Relaxed point defects in CoNi7Si8 (P-1)

Each is one defect in a periodic cell, named by the atoms that it adds and removes. Nearby atoms may have rearranged, and its site needn't be the most stable one. Unless it was free, the lattice is the bulk crystal's, which may come from another functional.

As in place of one Ni atom (AsCo4Ni27Si32), relaxed in r2SCAN:
64
Lattice="-4.1197 3.7971 6.6089 8.2423 -7.5958 -0.0011 2.8057 11.3331 6.6082" pbc="T T T"
Ni 0.796 -0.711 0.829
Si 6.442 -4.766 2.496
Ni 3.384 -3.051 2.454
Si 6.84 -1.527 2.482
Ni 4.636 -0.743 2.531
Co -0.764 0.732 2.518
Ni 0.461 3.113 2.511
Si 2.345 -0.998 2.598
Si 2.65 2.354 2.671
Ni 7.113 -3.146 4.091
Si 4.911 -2.349 4.13
Ni 8.366 -0.756 4.142
Si 5.249 0.945 4.114
Si 0.765 1.469 4.11
Co 4.249 3.031 4.122
Si 1.112 4.706 4.131
Ni 3 0.64 4.157
Si 6.754 -1.451 5.605
Ni 3.364 -3.077 5.744
Ni 4.596 -0.686 5.746
Si -1.787 2.791 5.672
Ni 0.512 3.052 5.739
Ni 2.731 4.505 5.736
Si 2.349 -0.937 5.787
Ni -0.738 0.74 5.807
Ni 6.838 0.754 5.803
Si 2.731 2.239 5.755
Si 10.297 2.212 5.766
Si 5.793 2.876 5.777
Ni 8.063 3.054 5.789
Si 6.14 6 5.806
Si 1.712 6.651 5.783
Ni 3.957 6.863 5.79
Ni 2.995 0.662 7.445
Si 5.239 0.901 7.436
Si 0.815 1.518 7.432
Ni 4.215 3.022 7.433
Ni 6.462 4.445 7.447
As -1.162 4.664 7.428
Si 1.304 4.66 7.446
Ni 0.149 6.827 7.426
Ni 7.692 6.786 7.421
Ni 2.336 8.247 7.444
Si 4.58 8.489 7.434
Si 0.149 9.092 7.434
Si 4.564 -2.194 7.451
Si 8.727 4.632 7.45
Si 4.228 5.27 7.457
Si 5.813 2.869 9.08
Co 2.72 4.514 9.133
Si 6.182 6.022 9.094
Si 1.694 6.617 9.104
Ni 3.951 6.87 9.063
Ni -1.403 8.355 9.069
Si 2.048 9.84 9.083
Ni -0.17 10.652 9.097
Ni 6.451 4.439 10.736
Si 4.233 5.304 10.722
Co 7.678 6.762 10.726
Ni 2.329 8.244 10.727
Si 4.57 8.404 10.739
Si 0.141 9.068 10.735
Si 0.459 12.246 10.723
Ni 3.54 10.558 10.786

As in place of one Si atom (AsCo4Ni28Si31), relaxed in r2SCAN:
64
Lattice="-4.1197 3.7971 6.6089 8.2423 -7.5958 -0.0011 2.8057 11.3331 6.6082" pbc="T T T"
Si 6.462 -4.765 2.495
Ni 3.37 -3.045 2.466
As 6.829 -1.501 2.475
Si 2.341 -0.915 2.482
Ni 4.584 -0.709 2.496
Co -0.758 0.751 2.475
Si 2.723 2.269 2.501
Ni 0.479 3.093 2.48
Ni 7.114 -3.132 4.139
Ni 2.99 0.672 4.121
Si 5.249 0.941 4.119
Si 0.749 1.506 4.111
Co 4.233 3.02 4.14
Si 1.133 4.669 4.137
Si 4.858 -2.33 4.158
Ni 8.37 -0.771 4.172
Si 2.699 2.253 5.744
Ni 3.363 -3.056 5.799
Si 6.807 -1.554 5.803
Si 2.36 -0.918 5.784
Ni 4.614 -0.704 5.763
Ni -0.757 0.739 5.779
Ni 6.839 0.716 5.789
Si 10.293 2.223 5.763
Si -1.79 2.887 5.771
Si 5.81 2.86 5.762
Ni 0.473 3.087 5.787
Ni 8.063 3.058 5.781
Ni 2.715 4.517 5.794
Si 6.156 6.013 5.784
Si 1.714 6.65 5.793
Ni 3.959 6.864 5.771
Ni 2.982 0.661 7.416
Si 5.243 0.88 7.427
Si 0.74 1.509 7.407
Ni 4.248 3.031 7.405
Ni 6.463 4.456 7.445
Si 1.124 4.702 7.444
Ni 0.1 6.831 7.423
Ni 7.687 6.79 7.43
Ni 2.326 8.246 7.443
Si 4.576 8.455 7.431
Si 0.128 9.093 7.433
Ni 3.566 10.588 7.435
Ni -1.128 4.48 7.452
Si 8.72 4.646 7.454
Si -3.353 5.314 7.457
Si 4.239 5.297 7.451
Si 5.83 2.855 9.089
Co 2.696 4.548 9.078
Si 6.182 6.033 9.108
Si 1.674 6.633 9.103
Ni 3.943 6.867 9.088
Ni -1.406 8.318 9.074
Si 2.04 9.85 9.087
Ni -0.169 10.652 9.107
Ni 6.458 4.445 10.735
Si 4.218 5.286 10.723
Co 7.696 6.778 10.739
Ni 2.336 8.249 10.725
Si 4.587 8.445 10.741
Si 0.122 9.049 10.743
Si 0.477 12.285 10.72
Ni 3.568 10.582 10.754

P in place of one Co atom (Co3Ni28PSi32), relaxed in r2SCAN:
64
Lattice="-4.1197 3.7971 6.6089 8.2423 -7.5958 -0.0011 2.8057 11.3331 6.6082" pbc="T T T"
Si 6.252 -4.461 2.494
Ni 3.376 -3.051 2.47
Si 6.813 -1.506 2.482
Si 2.313 -0.941 2.473
Ni 4.591 -0.716 2.494
Si 2.674 2.243 2.496
Ni 0.396 2.95 2.477
Ni 7.128 -3.113 4.134
Si 4.898 -2.294 4.144
Ni 8.348 -0.788 4.144
Ni 3.004 0.649 4.115
Si 5.269 0.928 4.106
Co 4.229 3.014 4.102
Si 1.129 4.658 4.11
Si 0.829 1.458 4.221
Si -1.71 2.866 5.741
Ni 3.942 6.834 5.748
Ni 3.392 -3.073 5.792
Si 6.851 -1.54 5.794
Si 2.428 -0.943 5.808
Ni 4.644 -0.687 5.767
Ni -0.728 0.722 5.783
Ni 6.834 0.724 5.81
Si 10.243 2.201 5.775
Si 2.748 2.261 5.758
Si 5.775 2.853 5.761
Ni 8.041 3.029 5.796
Ni 0.513 3.102 5.781
Ni 2.716 4.52 5.771
Si 6.117 5.99 5.768
Si 1.688 6.64 5.793
Si 8.617 4.714 7.296
Si -3.279 5.268 7.343
Ni 7.64 6.816 7.347
Ni 3.631 10.517 7.311
Ni 2.993 0.677 7.435
Si 0.784 1.54 7.424
Ni 4.223 3.015 7.44
Ni 0.102 6.824 7.448
Ni 2.337 8.244 7.448
Si 4.606 8.413 7.412
Si 5.235 0.873 7.451
Ni 6.416 4.44 7.464
Ni -1.113 4.454 7.459
Si 1.151 4.683 7.456
Si 4.209 5.283 7.458
Si 0.143 9.09 7.466
Si 5.817 2.819 9.091
Co 2.708 4.522 9.083
Si 6.184 6.04 9.111
Si 1.693 6.613 9.099
Ni 3.948 6.871 9.084
Ni -1.413 8.297 9.072
Si 2.184 9.9 9.084
Ni -0.149 10.657 9.098
P 1.748 12.267 9.081
Ni 6.414 4.432 10.719
Si 4.188 5.273 10.714
Ni 2.343 8.245 10.718
Si 0.133 9.048 10.702
Co 7.651 6.807 10.819
Si 4.612 8.406 10.758
Ni 3.634 10.511 10.852
Si 0.378 12.343 10.868

P in place of one Ni atom (Co4Ni27PSi32), relaxed in r2SCAN:
64
Lattice="-4.1197 3.7971 6.6089 8.2423 -7.5958 -0.0011 2.8057 11.3331 6.6082" pbc="T T T"
Si 6.524 -4.799 2.392
Ni 3.358 -3.055 2.439
Si 6.749 -1.457 2.371
Ni 4.568 -0.668 2.43
Ni 0.56 3.04 2.371
Si 2.324 -0.904 2.466
Co -0.735 0.744 2.475
Si 2.765 2.244 2.483
Co 5.062 -4.445 4.134
P 6.798 -2.903 4.111
Si 4.58 -2.152 4.135
Ni 8.358 -0.78 4.139
Ni 2.998 0.666 4.133
Si 5.247 0.93 4.115
Si 0.769 1.545 4.11
Co 4.226 3.005 4.137
Si 1.023 4.546 4.133
Si 10.307 2.226 5.749
Si 1.704 6.629 5.74
Ni 3.951 6.853 5.746
Ni 3.361 -3.065 5.82
Si 2.339 -0.918 5.796
Ni 4.582 -0.666 5.839
Ni -0.718 0.73 5.795
Ni 6.84 0.738 5.762
Si 2.744 2.235 5.779
Si 5.797 2.87 5.772
Ni 8.066 3.054 5.784
Ni 2.71 4.505 5.767
Si 6.149 6 5.781
Si 6.744 -1.496 5.888
Si -1.713 2.827 5.872
Ni 0.562 3.031 5.885
Ni 3.013 0.655 7.434
Si 5.262 0.917 7.443
Ni -1.089 4.463 7.442
Si 1.174 4.705 7.442
Si -3.303 5.255 7.427
Si 4.221 5.292 7.449
Ni 0.129 6.823 7.39
Ni 7.674 6.763 7.432
Ni 2.31 8.234 7.428
Si 4.56 8.418 7.417
Si 0.117 9.089 7.44
Ni 3.551 10.558 7.425
Si 0.828 1.466 7.463
Ni 4.252 3.03 7.463
Ni 6.447 4.448 7.461
Si 8.705 4.611 7.464
Si 5.812 2.839 9.13
Co 2.709 4.545 9.116
Si 6.208 6.038 9.124
Si 1.676 6.628 9.104
Ni 3.951 6.863 9.087
Ni -1.413 8.307 9.095
Si 2.037 9.837 9.093
Ni -0.179 10.643 9.129
Ni 6.5 4.467 10.737
Si 4.258 5.285 10.72
Ni 2.335 8.239 10.727
Si 4.581 8.444 10.742
Si 0.129 9.03 10.742
Si 0.521 12.309 10.724
Ni 3.576 10.595 10.752

P in place of one Si atom (Co4Ni28PSi31), relaxed in r2SCAN:
64
Lattice="-4.1197 3.7971 6.6089 8.2423 -7.5958 -0.0011 2.8057 11.3331 6.6082" pbc="T T T"
Si 6.448 -4.723 2.472
Ni 3.372 -3.05 2.476
Si 6.813 -1.514 2.473
Si 2.351 -0.915 2.482
Ni 4.603 -0.718 2.489
Co -0.808 0.757 2.543
Si 2.723 2.267 2.5
Ni 0.467 3.092 2.488
Ni 7.106 -3.127 4.111
Si 4.907 -2.325 4.13
Ni 8.346 -0.777 4.142
Ni 2.999 0.668 4.128
Si 5.264 0.913 4.114
Si 0.786 1.508 4.11
Co 4.233 3.005 4.138
Si 1.118 4.688 4.129
Ni -0.792 0.75 5.725
Ni 3.376 -3.056 5.77
Si 6.809 -1.558 5.786
Si 2.366 -0.925 5.781
Ni 4.615 -0.715 5.78
Ni 6.832 0.708 5.801
Si 10.267 2.227 5.774
Si 2.703 2.255 5.759
Si 5.797 2.848 5.77
Si -1.79 2.915 5.788
Ni 0.467 3.082 5.77
Ni 8.056 3.05 5.778
Ni 2.707 4.516 5.784
Si 6.153 6.004 5.777
Si 1.699 6.65 5.785
Ni 3.957 6.873 5.754
Ni 2.976 0.68 7.433
Si 5.228 0.886 7.436
Si 0.759 1.516 7.413
Ni 4.221 3.022 7.429
Ni 6.461 4.451 7.437
Si 8.729 4.642 7.439
Si 1.132 4.678 7.446
Si 4.227 5.288 7.444
Ni 0.099 6.824 7.425
Ni 7.677 6.794 7.409
Ni 2.321 8.243 7.444
Si 4.58 8.451 7.441
Si 0.12 9.094 7.444
Ni 3.555 10.591 7.443
Ni -1.128 4.486 7.451
Si -3.377 5.307 7.475
Si 5.81 2.859 9.085
Co 2.702 4.518 9.071
Si 6.167 6.035 9.089
Si 1.675 6.606 9.1
Ni 3.94 6.859 9.085
Ni -1.413 8.319 9.076
Si 2.041 9.843 9.093
Ni -0.172 10.665 9.125
Ni 6.478 4.456 10.735
Si 4.203 5.271 10.717
Co 7.707 6.749 10.743
Ni 2.332 8.233 10.722
Si 4.579 8.444 10.737
Si 0.121 9.026 10.742
P 0.44 12.311 10.719
Ni 3.567 10.579 10.755
